Relaxed point defects in CdTe (P63mc)

Each is one defect in a periodic cell, named by the atoms that it adds and removes. Nearby atoms may have rearranged, and its site needn't be the most stable one. Unless it was free, the lattice is the bulk crystal's, which may come from another functional.

One interstitial Be atom (BeCd24Te24, charge +2), loosely relaxed in r2SCAN:
49
Lattice="9.2635 0 -7.5962 -4.6318 8.0225 -7.5962 4.6318 8.0225 7.5962" pbc="T T T"
Be 4.674 8.052 -12.465
Te 4.579 5.297 -8.512
Te 2.261 9.34 -8.518
Te 6.912 9.325 -8.529
Cd 6.886 6.645 -7.623
Cd 2.27 6.656 -7.628
Cd 4.585 10.655 -7.634
Te 9.316 2.492 -4.809
Te 4.618 2.766 -4.808
Te 6.978 6.688 -4.786
Te -2.458 6.848 -4.803
Te 2.323 6.758 -4.793
Te 4.73 10.724 -4.799
Te 9.317 10.66 -4.814
Te 0.137 10.779 -4.811
Te 7.227 14.876 -4.837
Cd 2.348 1.414 -3.837
Cd 4.643 5.425 -3.817
Cd 2.413 9.417 -3.81
Cd 7.021 9.363 -3.811
Cd 6.814 1.485 -3.7
Cd 0.229 5.27 -3.716
Cd 9.319 5.563 -3.733
Cd -2.06 9.526 -3.696
Cd 9.326 13.2 -3.696
Cd 4.404 13.263 -3.705
Te 2.285 1.317 -1.012
Te 4.582 5.314 -0.998
Te 9.231 5.308 -0.951
Te 2.276 9.313 -0.994
Te 6.891 9.318 -0.993
Te 11.51 9.327 -1.022
Te -0.033 13.307 -1.027
Te -0.063 5.307 -0.942
Te 4.585 13.344 -0.925
Cd -0.062 2.593 -0.116
Cd 2.274 6.642 -0.063
Cd 6.884 6.643 -0.079
Cd 11.573 6.655 -0.131
Cd 4.576 10.634 -0.053
Cd 2.23 14.688 -0.105
Cd 4.56 2.659 -0.038
Cd -0.019 10.649 -0.049
Cd 9.194 10.617 -0.04
Te 2.373 6.667 2.775
Te 7.011 6.778 2.764
Te 4.638 10.728 2.788
Cd 4.725 5.42 3.745
Cd 2.368 9.342 3.743

One interstitial Be atom (BeCd24Te24), relaxed in r2SCAN:
49
Lattice="9.2635 0 -7.5962 -4.6318 8.0225 -7.5962 4.6318 8.0225 7.5962" pbc="T T T"
Cd 4.69 6.935 -10.833
Be 4.664 9.163 -10.066
Te 2.374 9.207 -8.725
Te 6.864 9.252 -8.715
Te 4.585 5.139 -8.586
Cd 9.231 2.514 -7.638
Cd 2.334 6.502 -7.612
Cd 6.813 6.542 -7.629
Cd 4.591 10.71 -7.582
Cd 9.183 10.637 -7.478
Te 0.182 10.781 -4.875
Te 6.945 14.531 -4.89
Te 4.579 2.735 -4.773
Te -2.179 6.559 -4.849
Te 2.333 6.661 -4.772
Te 7.022 6.721 -4.802
Te 4.696 10.61 -4.791
Te 9.297 10.99 -4.713
Te 9.321 2.595 -4.589
Cd 6.765 1.149 -4.073
Cd -1.984 9.234 -4.07
Cd 7.168 9.417 -3.899
Cd 11.464 9.422 -3.915
Cd 4.643 13.298 -3.863
Cd 0.08 5.25 -3.776
Cd 4.709 5.433 -3.848
Cd 9.311 5.356 -3.849
Cd 2.379 9.321 -3.814
Te 4.577 5.307 -1.014
Te 9.182 5.304 -1.008
Te 2.204 9.29 -0.984
Te 6.866 9.283 -1.042
Te 11.537 9.269 -1.016
Te -0.035 13.267 -1.026
Te 4.61 13.271 -1.021
Te 2.349 1.256 -0.937
Te -0.062 5.223 -0.917
Cd 4.709 2.639 -0.118
Cd 11.543 6.59 -0.106
Cd 2.285 14.578 -0.071
Cd 2.243 6.609 -0.029
Cd 6.869 6.645 -0.036
Cd 9.188 10.514 -0.013
Cd 4.551 10.599 -0.036
Te 2.342 6.699 2.806
Te 6.994 6.685 2.801
Te 4.643 10.627 2.813
Cd 4.673 5.409 3.76
Cd 6.956 9.338 3.802

One interstitial Be atom (BeCd24Te24, charge +1, atomic moments summing to 0.5 μB), relaxed in r2SCAN:
49
Lattice="9.2635 0 -7.5962 -4.6318 8.0225 -7.5962 4.6318 8.0225 7.5962" pbc="T T T"
Cd 4.691 6.594 -10.977
Be 4.657 9.135 -10.059
Te 2.441 9.193 -8.753
Te 6.795 9.215 -8.75
Te 4.583 5.198 -8.539
Cd 6.927 14.611 -7.701
Cd 2.299 6.527 -7.578
Cd 6.854 6.546 -7.589
Cd 9.246 10.637 -7.473
Cd 4.601 10.734 -7.523
Te 0.236 10.818 -4.914
Te 6.912 14.638 -4.863
Te 4.519 2.804 -4.836
Te -2.159 6.641 -4.836
Te 2.304 6.689 -4.755
Te 7.049 6.702 -4.78
Te 4.722 10.628 -4.748
Te 9.281 10.997 -4.714
Te 9.322 2.519 -4.583
Cd 6.686 1.268 -4.093
Cd -1.921 9.32 -4.08
Cd 4.695 5.479 -3.857
Cd 7.172 9.397 -3.887
Cd 11.449 9.406 -3.922
Cd 9.323 5.298 -3.819
Cd 2.394 9.342 -3.802
Cd 4.644 13.306 -3.808
Cd 0.078 5.241 -3.745
Te 2.353 1.234 -0.959
Te 4.6 5.302 -1.028
Te 9.196 5.303 -0.985
Te 2.204 9.259 -0.978
Te 6.848 9.276 -1.043
Te 11.537 9.263 -1.024
Te -0.052 13.243 -1.036
Te 4.603 13.272 -0.979
Te -0.054 5.217 -0.899
Cd -0.026 2.5 -0.086
Cd 4.68 2.637 -0.149
Cd 9.177 10.502 -0.075
Cd 2.252 14.561 -0.078
Cd 2.266 6.579 -0.016
Cd 6.878 6.642 -0.027
Cd 4.541 10.59 -0.027
Te 2.326 6.68 2.814
Te 7.023 6.703 2.804
Te 4.614 10.637 2.816
Cd 4.688 5.446 3.743
Cd 6.937 9.359 3.778
